Relaxed structures from a DFT study of the reaction Hf-O-H* + SiCl4 → Hf-O-SiCl3* + HCl (next cycle's ligand exchange; following O-H* + HfCl4 → O-HfCl3* + HCl and then O-HfCl3* + H2O → O-HfCl2(OH)* + HCl and then O-HfCl2(OH)* + H2O → O-HfCl(OH)2* + HCl and then O-HfCl(OH)2* + H2O → O-Hf(OH)3* + HCl; the grafted Hf is bonded to one O and one OH of the surface) on α-cristobalite SiO2(101) with 4.9 single silanols per nm²

They can include metastable forms and reference structures, such as a clean host or a free molecule. Learned potentials proposed many of the starting structures, and made any amorphous part.

A slab (H18HfO67Si32), relaxed in r2SCAN+rVV10 with the first 40 atoms held:
118
Lattice="12.8567 0 0 -2.0524 12.6918 0 0 0 25" pbc="T T F"
H 7.08 2.814 6
H 3.353 5.987 6
H -0.375 9.16 6
H 8.755 12.333 6
H 1.73 0.184 6.474
H 10.859 3.357 6.474
H 7.132 6.53 6.474
H 3.405 9.703 6.474
O 5.86 1.102 7.332
O 2.133 4.275 7.332
O 11.262 7.448 7.332
O 7.535 10.621 7.332
Si 6.589 2.542 7.355
Si 2.862 5.715 7.355
Si -0.866 8.888 7.355
Si 8.264 12.061 7.355
Si 2.254 0.294 7.843
O 9.266 0.518 7.774
Si 11.383 3.467 7.843
O 5.539 3.691 7.774
Si 7.656 6.64 7.843
O 1.812 6.864 7.774
Si 3.929 9.813 7.843
O 10.942 10.037 7.774
O 0 2.816 7.898
O 9.129 5.989 7.898
O 5.402 9.162 7.898
O 1.675 12.335 7.898
Si 5.232 0.017 8.345
O 2.383 1.84 8.29
Si 1.505 3.19 8.345
O 11.512 5.013 8.29
Si 10.634 6.363 8.345
O 7.785 8.186 8.29
Si 6.907 9.536 8.345
O 4.058 11.358 8.29
O 7.806 2.577 8.414
O 4.078 5.75 8.414
O 0.351 8.923 8.414
O 9.48 12.096 8.414
Si 9.108 1.721 8.849
Si 1.648 8.062 8.849
Si 10.78 11.238 8.85
O 10.408 2.677 8.864
Si 5.376 4.892 8.853
O 6.679 5.847 8.863
O 2.951 9.02 8.864
O -0.774 12.193 8.864
O 5.244 0.662 9.827
O 1.544 3.839 9.82
O 10.639 7.009 9.825
O 6.923 10.158 9.835
O 8.946 1.136 10.349
O 5.184 4.316 10.349
O 1.445 7.457 10.331
O 10.581 10.662 10.343
O 0.107 2.172 11.232
Si 4.583 0.427 11.277
Si 0.885 3.593 11.266
O 9.203 5.379 11.285
Si 9.998 6.789 11.288
O 5.473 8.525 11.311
Si 6.294 9.915 11.296
O 1.77 11.693 11.264
O -0.14 4.792 11.602
O 8.998 8.006 11.643
O 5.289 11.144 11.641
O 3.584 1.631 11.652
Si 9.46 1.384 11.865
Si 5.689 4.524 11.875
Si 1.954 7.659 11.853
Si -1.75 10.87 11.861
O 10.918 0.754 12.133
O 7.154 3.88 12.081
O 3.42 7.024 12.066
O -0.289 10.215 12.05
O 9.563 2.948 12.218
O 2.099 9.23 12.199
O -1.6 12.438 12.222
O 5.822 6.087 12.251
Si 1.249 10.597 12.347
O 5.779 0.448 12.38
Si 12.473 1.118 12.366
O 2.038 3.61 12.397
Si 8.683 4.298 12.378
O 11.183 6.79 12.387
Si 4.947 7.436 12.404
O 7.454 9.957 12.417
Si 5.076 12.334 12.699
O 8.396 0.616 12.829
Si 3.364 2.771 12.795
O 4.65 3.752 12.845
Si -0.366 5.915 12.75
O 0.912 6.906 12.834
Si 8.801 9.13 12.801
O 10.062 10.137 12.846
O -0.149 1.779 13.837
O 1.506 11.189 13.819
O 8.803 4.895 13.879
O 5.2 7.997 13.895
H 0.757 1.742 14.175
O 3.028 2.123 14.236
H 9.684 5.114 14.205
O -0.698 5.201 14.173
O 4.757 11.663 14.192
H -0.358 4.31 14.311
O 8.657 8.49 14.277
H 7.877 7.952 14.442
H 4.605 8.598 14.394
H 5.295 10.904 14.46
H 3.722 1.625 14.722
Hf 2.709 11.386 15.33
O 4.983 0.659 15.514
O 3.851 9.723 15.534
H 5.75 1.231 15.554
H 3.608 9.121 16.244
O 1.638 11.018 16.87
H 1.047 11.315 17.556

A slab (Cl4H18HfO67Si33), relaxed in r2SCAN+rVV10 with the first 40 atoms held:
123
Lattice="12.8567 0 0 -2.0524 12.6918 0 0 0 25" pbc="T T F"
H 7.08 2.814 6
H 3.353 5.987 6
H -0.375 9.16 6
H 8.755 12.333 6
H 1.73 0.184 6.474
H 10.859 3.357 6.474
H 7.132 6.53 6.474
H 3.405 9.703 6.474
O 5.86 1.102 7.332
O 2.133 4.275 7.332
O 11.262 7.448 7.332
O 7.535 10.621 7.332
Si 6.589 2.542 7.355
Si 2.862 5.715 7.355
Si -0.866 8.888 7.355
Si 8.264 12.061 7.355
Si 2.254 0.294 7.843
O 9.266 0.518 7.774
Si 11.383 3.467 7.843
O 5.539 3.691 7.774
Si 7.656 6.64 7.843
O 1.812 6.864 7.774
Si 3.929 9.813 7.843
O 10.942 10.037 7.774
O 0 2.816 7.898
O 9.129 5.989 7.898
O 5.402 9.162 7.898
O 1.675 12.335 7.898
Si 5.232 0.017 8.345
O 2.383 1.84 8.29
Si 1.505 3.19 8.345
O 11.512 5.013 8.29
Si 10.634 6.363 8.345
O 7.785 8.186 8.29
Si 6.907 9.536 8.345
O 4.058 11.358 8.29
O 7.806 2.577 8.414
O 4.078 5.75 8.414
O 0.351 8.923 8.414
O 9.48 12.096 8.414
Si 9.104 1.718 8.847
Si 5.378 4.894 8.843
Si 1.651 8.063 8.847
O 10.408 2.672 8.867
O 6.681 5.847 8.865
O 2.95 9.023 8.863
Si 10.783 11.237 8.854
O -0.776 12.199 8.862
O 5.24 0.668 9.829
O 1.516 3.829 9.828
O 10.63 6.991 9.832
O 6.945 10.191 9.818
O 8.889 1.127 10.335
O 5.184 4.301 10.331
O 1.476 7.445 10.327
O 10.633 10.647 10.35
O 5.559 8.491 11.242
Si 4.612 0.41 11.289
O 0.134 2.187 11.324
Si 0.889 3.615 11.298
Si 10.049 6.78 11.324
Si 6.325 9.91 11.274
O 1.774 11.695 11.262
O 9.303 5.342 11.376
O 5.264 11.085 11.632
O 3.615 1.609 11.712
O -0.114 4.819 11.662
O 9.02 7.972 11.684
Si 9.453 1.299 11.841
Si 5.753 4.521 11.829
Si 2.033 7.659 11.832
Si -1.705 10.859 11.874
O 10.921 0.658 11.977
O 7.202 3.834 11.997
O 3.504 7.023 12.026
O -0.24 10.22 12.113
O 5.92 6.077 12.197
O 2.168 9.234 12.155
O -1.572 12.432 12.22
O 9.566 2.851 12.257
O 5.805 0.411 12.39
Si 12.433 1.071 12.362
O 2.097 3.65 12.379
Si 8.724 4.225 12.386
O 11.266 6.842 12.382
Si 5.038 7.423 12.351
O 7.491 9.972 12.385
Si 1.313 10.588 12.361
Si 5.077 12.26 12.714
O 8.438 0.491 12.819
Si 3.425 2.824 12.753
O 4.702 3.798 12.826
Si -0.291 5.975 12.797
O 1.019 6.919 12.843
Si 8.821 9.133 12.807
O 10.099 10.119 12.846
O 5.318 7.998 13.83
O 1.662 11.162 13.825
O 12.437 1.639 13.879
O 8.894 4.844 13.879
O 3.193 2.154 14.239
O 4.744 11.556 14.19
H 0.425 1.825 14.297
O -0.466 5.346 14.276
O 8.629 8.54 14.296
H 4.669 8.514 14.366
H 11.507 5.044 14.507
H 7.803 8.073 14.46
H 5.419 10.948 14.52
H 8.509 4.354 14.614
H 4.251 1.122 14.981
H 3.17 2.758 14.996
Cl 6.967 2.346 15.11
Hf 2.76 11.136 15.437
O 3.755 9.396 15.453
O 4.853 0.584 15.56
H 3.526 8.737 16.114
Si 5.857 1.513 16.664
O 1.472 10.724 16.753
Cl 4.185 2.686 17.206
H 0.7 10.585 17.294
Cl 4.408 12.162 17.296
Cl 7.035 2.271 18.245

A slab (Cl4H18HfO67Si33), relaxed in r2SCAN+rVV10 with the first 40 atoms held:
123
Lattice="12.8567 0 0 -2.0524 12.6918 0 0 0 25" pbc="T T F"
H 7.08 2.814 6
H 3.353 5.987 6
H -0.375 9.16 6
H 8.755 12.333 6
H 1.73 0.184 6.474
H 10.859 3.357 6.474
H 7.132 6.53 6.474
H 3.405 9.703 6.474
O 5.86 1.102 7.332
O 2.133 4.275 7.332
O 11.262 7.448 7.332
O 7.535 10.621 7.332
Si 6.589 2.542 7.355
Si 2.862 5.715 7.355
Si -0.866 8.888 7.355
Si 8.264 12.061 7.355
Si 2.254 0.294 7.843
O 9.266 0.518 7.774
Si 11.383 3.467 7.843
O 5.539 3.691 7.774
Si 7.656 6.64 7.843
O 1.812 6.864 7.774
Si 3.929 9.813 7.843
O 10.942 10.037 7.774
O 0 2.816 7.898
O 9.129 5.989 7.898
O 5.402 9.162 7.898
O 1.675 12.335 7.898
Si 5.232 0.017 8.345
O 2.383 1.84 8.29
Si 1.505 3.19 8.345
O 11.512 5.013 8.29
Si 10.634 6.363 8.345
O 7.785 8.186 8.29
Si 6.907 9.536 8.345
O 4.058 11.358 8.29
O 7.806 2.577 8.414
O 4.078 5.75 8.414
O 0.351 8.923 8.414
O 9.48 12.096 8.414
Si 9.108 1.72 8.848
Si 1.649 8.063 8.848
O 10.407 2.677 8.864
Si 5.378 4.893 8.852
O 6.679 5.849 8.863
O 2.951 9.02 8.865
Si 10.78 11.238 8.851
O -0.774 12.193 8.864
O 5.239 0.661 9.827
O 1.544 3.836 9.821
O 10.638 7.009 9.825
O 6.922 10.162 9.834
O 8.944 1.131 10.346
O 5.194 4.312 10.347
O 1.441 7.458 10.329
O 10.582 10.662 10.345
O 0.106 2.164 11.229
Si 4.581 0.422 11.278
Si 0.883 3.585 11.266
O 9.203 5.379 11.287
Si 9.998 6.79 11.289
O 5.479 8.525 11.307
Si 6.293 9.918 11.295
O 1.774 11.685 11.266
O -0.144 4.784 11.601
O 8.998 8.004 11.647
O 5.286 11.144 11.643
O 3.573 1.617 11.657
Si 1.955 7.658 11.849
Si 9.46 1.378 11.862
Si 5.692 4.522 11.875
Si -1.75 10.866 11.864
O 10.917 0.747 12.13
O 7.157 3.883 12.098
O 3.424 7.027 12.052
O -0.289 10.212 12.053
O 9.567 2.944 12.208
O 5.819 6.086 12.25
O 2.098 9.225 12.205
O -1.601 12.433 12.228
O 5.778 0.45 12.38
Si 12.471 1.113 12.366
O 2.033 3.6 12.4
Si 8.692 4.294 12.379
O 11.186 6.788 12.386
Si 4.949 7.438 12.399
O 7.455 9.962 12.414
Si 1.249 10.594 12.352
Si -0.366 5.91 12.747
Si 5.073 12.334 12.702
O 8.395 0.616 12.828
Si 3.361 2.763 12.796
O 4.648 3.741 12.83
O 0.918 6.895 12.829
Si 8.798 9.13 12.804
O 10.063 10.131 12.849
O -0.157 1.782 13.835
O 1.508 11.186 13.824
O 8.831 4.882 13.882
O 5.204 8.003 13.89
H 0.747 1.743 14.18
O 3.038 2.127 14.245
H 9.715 5.105 14.199
O -0.693 5.2 14.173
O 4.755 11.665 14.195
H -0.353 4.31 14.317
O 8.64 8.491 14.278
H 4.608 8.604 14.389
H 7.831 8 14.454
H 5.29 10.903 14.461
H 3.725 1.617 14.729
Cl 2.891 5.686 15.119
Hf 2.71 11.368 15.339
O 4.967 0.642 15.536
O 3.859 9.71 15.524
H 5.713 1.233 15.644
Cl 6.14 5.029 15.586
H 3.653 9.093 16.234
Si 4.35 5.33 16.466
O 1.639 10.982 16.875
Cl 3.872 3.7 17.567
H 1.046 11.28 17.559
Cl 4.488 6.946 17.7

A slab (Cl3H17HfO67Si33), relaxed in r2SCAN+rVV10 with the first 40 atoms held:
121
Lattice="12.8567 0 0 -2.0524 12.6918 0 0 0 25" pbc="T T F"
H 7.08 2.814 6
H 3.353 5.987 6
H -0.375 9.16 6
H 8.755 12.333 6
H 1.73 0.184 6.474
H 10.859 3.357 6.474
H 7.132 6.53 6.474
H 3.405 9.703 6.474
O 5.86 1.102 7.332
O 2.133 4.275 7.332
O 11.262 7.448 7.332
O 7.535 10.621 7.332
Si 6.589 2.542 7.355
Si 2.862 5.715 7.355
Si -0.866 8.888 7.355
Si 8.264 12.061 7.355
Si 2.254 0.294 7.843
O 9.266 0.518 7.774
Si 11.383 3.467 7.843
O 5.539 3.691 7.774
Si 7.656 6.64 7.843
O 1.812 6.864 7.774
Si 3.929 9.813 7.843
O 10.942 10.037 7.774
O 0 2.816 7.898
O 9.129 5.989 7.898
O 5.402 9.162 7.898
O 1.675 12.335 7.898
Si 5.232 0.017 8.345
O 2.383 1.84 8.29
Si 1.505 3.19 8.345
O 11.512 5.013 8.29
Si 10.634 6.363 8.345
O 7.785 8.186 8.29
Si 6.907 9.536 8.345
O 4.058 11.358 8.29
O 7.806 2.577 8.414
O 4.078 5.75 8.414
O 0.351 8.923 8.414
O 9.48 12.096 8.414
Si 9.107 1.72 8.85
Si 1.648 8.062 8.847
O 10.408 2.676 8.864
Si 5.377 4.893 8.854
O 6.68 5.848 8.863
O 2.951 9.02 8.866
Si 10.78 11.238 8.85
O -0.774 12.193 8.863
O 5.254 0.675 9.821
O 1.54 3.831 9.824
O 10.639 7.007 9.825
O 6.927 10.151 9.839
O 8.936 1.135 10.349
O 1.437 7.455 10.327
O 10.582 10.661 10.343
O 5.184 4.321 10.351
O 0.098 2.162 11.235
O 1.78 11.67 11.189
Si 4.582 0.411 11.261
Si 0.884 3.577 11.272
O 9.221 5.359 11.283
Si 10.003 6.777 11.289
O 5.491 8.501 11.311
Si 6.304 9.896 11.3
O -0.137 4.779 11.614
O 5.287 11.116 11.645
O 3.573 1.598 11.658
O 8.994 7.984 11.65
Si 1.952 7.648 11.847
Si 9.451 1.367 11.867
Si 5.689 4.514 11.88
Si -1.749 10.866 11.861
O 3.419 7.014 12.049
O -0.282 10.218 12.039
O 10.909 0.733 12.122
O 7.159 3.878 12.078
O 9.557 2.928 12.235
O 2.102 9.221 12.194
O -1.603 12.432 12.226
O 5.813 6.073 12.281
Si 1.261 10.596 12.293
O 5.766 0.414 12.378
Si 12.461 1.107 12.367
O 2.041 3.584 12.4
Si 8.689 4.288 12.381
O 11.19 6.787 12.384
Si 4.941 7.426 12.404
O 7.461 9.939 12.424
Si 5.068 12.308 12.698
O 8.387 0.592 12.827
Si 3.366 2.745 12.798
O 4.655 3.723 12.837
Si -0.364 5.909 12.756
O 0.919 6.894 12.833
Si 8.811 9.113 12.807
O 10.069 10.121 12.841
O 1.563 11.251 13.735
O -0.18 1.771 13.838
O 8.808 4.897 13.877
O 5.166 8.009 13.894
H 0.703 1.677 14.222
O 3.037 2.106 14.244
H 9.691 5.098 14.21
O -0.706 5.21 14.182
O 4.733 11.63 14.188
O 8.684 8.478 14.285
H -0.344 4.334 14.351
H 4.548 8.576 14.39
H 7.949 7.882 14.452
H 5.297 10.898 14.476
H 3.723 1.633 14.755
Hf 2.68 11.385 15.297
Cl -0.34 8.684 15.545
O 3.785 9.739 15.623
O 4.953 0.614 15.663
H 5.657 1.203 15.936
Cl -1.467 11.769 15.856
H 3.52 9.106 16.297
O 1.303 10.93 16.627
Si -0.2 10.388 16.651
Cl -0.769 9.991 18.556

A slab (Cl3H17HfO67Si33), relaxed in r2SCAN+rVV10 with the first 40 atoms held:
121
Lattice="12.8567 0 0 -2.0524 12.6918 0 0 0 25" pbc="T T F"
H 7.08 2.814 6
H 3.353 5.987 6
H -0.375 9.16 6
H 8.755 12.333 6
H 1.73 0.184 6.474
H 10.859 3.357 6.474
H 7.132 6.53 6.474
H 3.405 9.703 6.474
O 5.86 1.102 7.332
O 2.133 4.275 7.332
O 11.262 7.448 7.332
O 7.535 10.621 7.332
Si 6.589 2.542 7.355
Si 2.862 5.715 7.355
Si -0.866 8.888 7.355
Si 8.264 12.061 7.355
Si 2.254 0.294 7.843
O 9.266 0.518 7.774
Si 11.383 3.467 7.843
O 5.539 3.691 7.774
Si 7.656 6.64 7.843
O 1.812 6.864 7.774
Si 3.929 9.813 7.843
O 10.942 10.037 7.774
O 0 2.816 7.898
O 9.129 5.989 7.898
O 5.402 9.162 7.898
O 1.675 12.335 7.898
Si 5.232 0.017 8.345
O 2.383 1.84 8.29
Si 1.505 3.19 8.345
O 11.512 5.013 8.29
Si 10.634 6.363 8.345
O 7.785 8.186 8.29
Si 6.907 9.536 8.345
O 4.058 11.358 8.29
O 7.806 2.577 8.414
O 4.078 5.75 8.414
O 0.351 8.923 8.414
O 9.48 12.096 8.414
Si 9.108 1.72 8.85
Si 1.648 8.062 8.848
Si 10.78 11.238 8.849
O 10.408 2.676 8.864
Si 5.377 4.892 8.853
O 6.679 5.848 8.864
O 2.951 9.02 8.865
O -0.774 12.193 8.864
O 5.255 0.673 9.822
O 1.539 3.831 9.824
O 10.64 7.008 9.824
O 6.924 10.154 9.838
O 8.938 1.135 10.349
O 5.184 4.316 10.349
O 1.439 7.454 10.328
O 10.578 10.662 10.341
O 0.101 2.163 11.24
O 1.778 11.672 11.193
Si 4.582 0.412 11.261
Si 0.885 3.58 11.274
O 9.224 5.358 11.281
Si 10.004 6.776 11.288
O 5.487 8.503 11.307
Si 6.301 9.897 11.3
O -0.132 4.783 11.62
O 8.992 7.982 11.648
O 3.575 1.6 11.655
O 5.287 11.118 11.651
Si 1.955 7.649 11.848
Si 9.454 1.368 11.868
Si 5.692 4.511 11.876
Si -1.749 10.865 11.857
O -0.283 10.214 12.03
O 10.911 0.734 12.125
O 7.162 3.875 12.074
O 3.421 7.014 12.051
O 9.561 2.929 12.236
O 2.105 9.223 12.19
O -1.602 12.429 12.229
O 5.817 6.072 12.268
Si 1.259 10.594 12.293
O 5.765 0.416 12.381
Si 12.464 1.106 12.37
O 2.044 3.586 12.401
Si 8.691 4.287 12.379
O 11.191 6.79 12.384
Si 4.946 7.424 12.403
O 7.461 9.939 12.421
Si 5.068 12.313 12.7
O 8.388 0.594 12.827
Si 3.369 2.746 12.796
O 4.658 3.723 12.836
Si -0.363 5.915 12.761
O 0.92 6.901 12.837
Si 8.809 9.112 12.803
O 10.07 10.119 12.838
O 1.554 11.242 13.739
O -0.173 1.765 13.842
O 8.809 4.9 13.874
O 5.185 7.998 13.89
H 0.721 1.708 14.204
O 3.037 2.104 14.241
H 9.692 5.093 14.21
O -0.709 5.215 14.185
O 4.733 11.639 14.193
O 8.688 8.48 14.283
H -0.343 4.342 14.358
H 4.579 8.578 14.393
H 7.957 7.88 14.454
H 5.29 10.899 14.476
H 3.714 1.617 14.751
Hf 2.694 11.358 15.287
Cl -0.834 9.14 15.529
O 3.812 9.707 15.564
O 4.909 0.584 15.695
H 5.558 1.187 16.058
H 3.523 9.068 16.226
O 1.402 10.789 16.658
Si 0.419 9.599 17.056
Cl 1.543 7.935 17.481
Cl -0.665 10.075 18.698

A slab (Cl3H17HfO67Si33), relaxed in r2SCAN+rVV10 with the first 40 atoms held:
121
Lattice="12.8567 0 0 -2.0524 12.6918 0 0 0 25" pbc="T T F"
H 7.08 2.814 6
H 3.353 5.987 6
H -0.375 9.16 6
H 8.755 12.333 6
H 1.73 0.184 6.474
H 10.859 3.357 6.474
H 7.132 6.53 6.474
H 3.405 9.703 6.474
O 5.86 1.102 7.332
O 2.133 4.275 7.332
O 11.262 7.448 7.332
O 7.535 10.621 7.332
Si 6.589 2.542 7.355
Si 2.862 5.715 7.355
Si -0.866 8.888 7.355
Si 8.264 12.061 7.355
Si 2.254 0.294 7.843
O 9.266 0.518 7.774
Si 11.383 3.467 7.843
O 5.539 3.691 7.774
Si 7.656 6.64 7.843
O 1.812 6.864 7.774
Si 3.929 9.813 7.843
O 10.942 10.037 7.774
O 0 2.816 7.898
O 9.129 5.989 7.898
O 5.402 9.162 7.898
O 1.675 12.335 7.898
Si 5.232 0.017 8.345
O 2.383 1.84 8.29
Si 1.505 3.19 8.345
O 11.512 5.013 8.29
Si 10.634 6.363 8.345
O 7.785 8.186 8.29
Si 6.907 9.536 8.345
O 4.058 11.358 8.29
O 7.806 2.577 8.414
O 4.078 5.75 8.414
O 0.351 8.923 8.414
O 9.48 12.096 8.414
Si 9.107 1.721 8.848
Si 1.648 8.062 8.848
O 10.408 2.675 8.864
Si 5.377 4.893 8.854
O 6.679 5.848 8.863
O 2.951 9.02 8.865
Si 10.781 11.239 8.85
O -0.773 12.193 8.863
O 5.249 0.667 9.825
O 1.543 3.829 9.824
O 10.636 7.009 9.825
O 6.929 10.152 9.837
O 8.931 1.135 10.346
O 1.439 7.455 10.329
O 10.587 10.671 10.347
O 5.186 4.32 10.351
O 0.103 2.161 11.239
O 1.769 11.678 11.218
Si 4.58 0.416 11.268
Si 0.887 3.579 11.272
O 9.216 5.357 11.276
Si 9.998 6.775 11.288
O 5.477 8.506 11.302
Si 6.295 9.897 11.293
O -0.136 4.782 11.605
O 5.284 11.124 11.63
O 3.579 1.61 11.659
O 8.986 7.98 11.653
Si 9.452 1.368 11.862
Si 5.69 4.519 11.879
Si 1.947 7.65 11.851
Si -1.753 10.871 11.87
O 10.909 0.732 12.107
O 7.157 3.879 12.081
O 3.414 7.016 12.062
O -0.289 10.219 12.059
O 9.558 2.929 12.231
O 2.096 9.222 12.197
O 5.814 6.08 12.271
Si 1.255 10.596 12.315
O -1.606 12.433 12.252
O 5.768 0.416 12.382
Si 12.458 1.111 12.372
O 2.042 3.594 12.4
Si 8.689 4.287 12.378
O 11.183 6.781 12.386
Si 4.938 7.43 12.401
O 7.447 9.937 12.422
Si 5.071 12.31 12.69
O 8.39 0.592 12.825
Si 3.367 2.755 12.801
O 4.654 3.735 12.84
Si -0.368 5.904 12.754
O 0.909 6.898 12.836
Si 8.798 9.113 12.805
O 10.056 10.122 12.836
O -0.203 1.791 13.838
O 1.557 11.227 13.768
O 8.814 4.899 13.872
O 5.18 8.018 13.886
O 3.044 2.114 14.246
H 9.698 5.098 14.203
O -0.705 5.187 14.172
O 4.751 11.619 14.177
H 0.65 1.649 14.27
H -0.364 4.298 14.316
O 8.67 8.49 14.288
H 4.562 8.575 14.397
H 7.912 7.926 14.467
H 5.314 10.881 14.452
H 3.733 1.637 14.749
Hf 2.716 11.389 15.3
O 4.997 0.628 15.6
O 3.814 9.735 15.623
H 5.702 1.228 15.849
Cl -1.236 9.919 15.827
H 3.574 9.122 16.323
O 1.409 11.002 16.714
Cl 1.262 0.323 16.869
Si -0.145 11.089 17.073
Cl -0.454 10.502 18.989

A slab (Cl3H17HfO67Si33), relaxed in r2SCAN+rVV10 with the first 40 atoms held:
121
Lattice="12.8567 0 0 -2.0524 12.6918 0 0 0 25" pbc="T T F"
H 7.08 2.814 6
H 3.353 5.987 6
H -0.375 9.16 6
H 8.755 12.333 6
H 1.73 0.184 6.474
H 10.859 3.357 6.474
H 7.132 6.53 6.474
H 3.405 9.703 6.474
O 5.86 1.102 7.332
O 2.133 4.275 7.332
O 11.262 7.448 7.332
O 7.535 10.621 7.332
Si 6.589 2.542 7.355
Si 2.862 5.715 7.355
Si -0.866 8.888 7.355
Si 8.264 12.061 7.355
Si 2.254 0.294 7.843
O 9.266 0.518 7.774
Si 11.383 3.467 7.843
O 5.539 3.691 7.774
Si 7.656 6.64 7.843
O 1.812 6.864 7.774
Si 3.929 9.813 7.843
O 10.942 10.037 7.774
O 0 2.816 7.898
O 9.129 5.989 7.898
O 5.402 9.162 7.898
O 1.675 12.335 7.898
Si 5.232 0.017 8.345
O 2.383 1.84 8.29
Si 1.505 3.19 8.345
O 11.512 5.013 8.29
Si 10.634 6.363 8.345
O 7.785 8.186 8.29
Si 6.907 9.536 8.345
O 4.058 11.358 8.29
O 7.806 2.577 8.414
O 4.078 5.75 8.414
O 0.351 8.923 8.414
O 9.48 12.096 8.414
Si 9.107 1.72 8.849
Si 1.648 8.062 8.846
Si 10.78 11.238 8.85
O 10.408 2.676 8.864
Si 5.377 4.893 8.853
O 6.679 5.848 8.864
O 2.951 9.02 8.865
O -0.774 12.193 8.863
O 5.254 0.677 9.82
O 1.538 3.83 9.824
O 10.637 7.008 9.825
O 6.925 10.152 9.838
O 8.936 1.135 10.348
O 1.442 7.453 10.326
O 10.586 10.657 10.342
O 5.183 4.32 10.35
O 0.093 2.172 11.244
O 1.774 11.68 11.192
Si 4.581 0.419 11.26
Si 0.883 3.585 11.274
O 9.218 5.367 11.29
Si 10.001 6.783 11.29
O 5.487 8.511 11.319
Si 6.303 9.904 11.301
O -0.132 4.792 11.617
O 5.289 11.127 11.643
O 3.575 1.609 11.654
O 8.994 7.992 11.65
Si 1.957 7.654 11.844
Si 9.452 1.371 11.866
Si 5.691 4.516 11.877
Si -1.747 10.869 11.86
O -0.28 10.221 12.045
O 10.908 0.734 12.121
O 7.159 3.877 12.076
O 3.422 7.017 12.054
O 9.56 2.933 12.229
O 2.109 9.228 12.18
O -1.601 12.436 12.214
O 5.818 6.077 12.271
Si 1.265 10.6 12.293
O 5.765 0.422 12.378
Si 12.46 1.108 12.369
O 2.041 3.593 12.401
Si 8.688 4.289 12.382
O 11.19 6.796 12.383
Si 4.945 7.427 12.406
O 7.461 9.949 12.424
Si 5.067 12.318 12.697
O 8.386 0.601 12.828
Si 3.366 2.753 12.797
O 4.654 3.731 12.838
Si -0.362 5.923 12.756
O 0.921 6.907 12.833
Si 8.81 9.121 12.808
O 10.07 10.127 12.84
O 1.574 11.244 13.737
O -0.181 1.757 13.845
O 8.801 4.891 13.881
O 5.176 7.995 13.902
H 0.702 1.663 14.227
O 3.038 2.11 14.242
H 9.681 5.097 14.218
O -0.706 5.232 14.186
O 4.732 11.641 14.187
O 8.68 8.489 14.287
H -0.305 4.381 14.385
H 4.568 8.576 14.393
H 7.924 7.919 14.459
H 5.306 10.922 14.487
H 3.722 1.636 14.753
Hf 2.686 11.384 15.303
Cl -0.346 8.653 15.583
O 3.811 9.754 15.638
O 4.944 0.613 15.674
Cl -1.452 11.754 15.814
H 5.639 1.206 15.961
H 3.561 9.122 16.318
Si -0.201 10.381 16.649
O 1.306 10.913 16.625
Cl -0.79 10.033 18.558

A slab (Cl3H17HfO67Si33), relaxed in r2SCAN+rVV10 with the first 40 atoms held:
121
Lattice="12.8567 0 0 -2.0524 12.6918 0 0 0 25" pbc="T T F"
H 7.08 2.814 6
H 3.353 5.987 6
H -0.375 9.16 6
H 8.755 12.333 6
H 1.73 0.184 6.474
H 10.859 3.357 6.474
H 7.132 6.53 6.474
H 3.405 9.703 6.474
O 5.86 1.102 7.332
O 2.133 4.275 7.332
O 11.262 7.448 7.332
O 7.535 10.621 7.332
Si 6.589 2.542 7.355
Si 2.862 5.715 7.355
Si -0.866 8.888 7.355
Si 8.264 12.061 7.355
Si 2.254 0.294 7.843
O 9.266 0.518 7.774
Si 11.383 3.467 7.843
O 5.539 3.691 7.774
Si 7.656 6.64 7.843
O 1.812 6.864 7.774
Si 3.929 9.813 7.843
O 10.942 10.037 7.774
O 0 2.816 7.898
O 9.129 5.989 7.898
O 5.402 9.162 7.898
O 1.675 12.335 7.898
Si 5.232 0.017 8.345
O 2.383 1.84 8.29
Si 1.505 3.19 8.345
O 11.512 5.013 8.29
Si 10.634 6.363 8.345
O 7.785 8.186 8.29
Si 6.907 9.536 8.345
O 4.058 11.358 8.29
O 7.806 2.577 8.414
O 4.078 5.75 8.414
O 0.351 8.923 8.414
O 9.48 12.096 8.414
Si 9.104 1.72 8.847
Si 5.378 4.892 8.849
Si 1.651 8.063 8.849
O 10.409 2.67 8.866
O 6.68 5.849 8.863
O 2.951 9.022 8.864
Si 10.781 11.238 8.851
O -0.776 12.197 8.864
O 5.245 0.667 9.824
O 1.532 3.812 9.834
O 10.64 7.009 9.825
O 6.93 10.176 9.825
O 8.899 1.135 10.341
O 5.192 4.3 10.336
O 1.466 7.461 10.335
O 10.601 10.662 10.35
O 1.739 11.72 11.245
Si 4.577 0.441 11.274
O 0.095 2.195 11.321
Si 0.896 3.605 11.297
O 9.26 5.342 11.29
Si 10.009 6.778 11.291
O 5.485 8.528 11.275
Si 6.29 9.926 11.28
O 3.587 1.657 11.641
O -0.11 4.823 11.621
O 8.984 7.975 11.649
O 5.268 11.139 11.621
Si 9.42 1.342 11.857
Si 5.718 4.527 11.851
Si 1.982 7.686 11.853
Si -1.75 10.858 11.876
O 10.879 0.679 12.057
O 7.18 3.876 12.054
O 3.444 7.049 12.087
O -0.28 10.236 12.097
O 9.562 2.898 12.242
O 5.859 6.095 12.192
O 2.117 9.261 12.181
O -1.636 12.428 12.258
O 5.762 0.439 12.386
Si 12.409 1.093 12.363
O 2.055 3.618 12.422
Si 8.71 4.271 12.379
O 11.198 6.814 12.386
Si 4.988 7.439 12.379
O 7.455 9.963 12.397
Si 1.267 10.627 12.352
Si 5.04 12.302 12.71
O 8.382 0.563 12.835
Si 3.405 2.795 12.791
O 4.671 3.788 12.829
Si -0.343 5.958 12.758
O 0.936 6.946 12.84
Si 8.784 9.113 12.795
O 10.061 10.104 12.844
O -0.25 1.766 13.844
O 1.581 11.23 13.809
O 8.817 4.878 13.874
O 5.3 7.995 13.86
H 9.689 5.102 14.216
O -0.679 5.265 14.191
O 4.702 11.583 14.173
O 3.267 2.144 14.268
O 8.611 8.488 14.273
H -0.194 4.467 14.418
H 7.791 8.01 14.437
H 4.691 8.547 14.399
H 2.412 1.761 14.481
H 5.332 10.916 14.477
H 12.192 1.316 14.584
Cl 6.76 2.565 15.242
Hf 2.69 11.143 15.419
O 3.869 9.522 15.543
O 5.23 0.177 16.219
H 3.655 8.869 16.215
Si 5.866 1.534 16.741
O 1.426 10.547 16.71
H 0.934 10.551 17.526
Cl 4.454 2.709 17.613
Cl 7.288 1.119 18.148
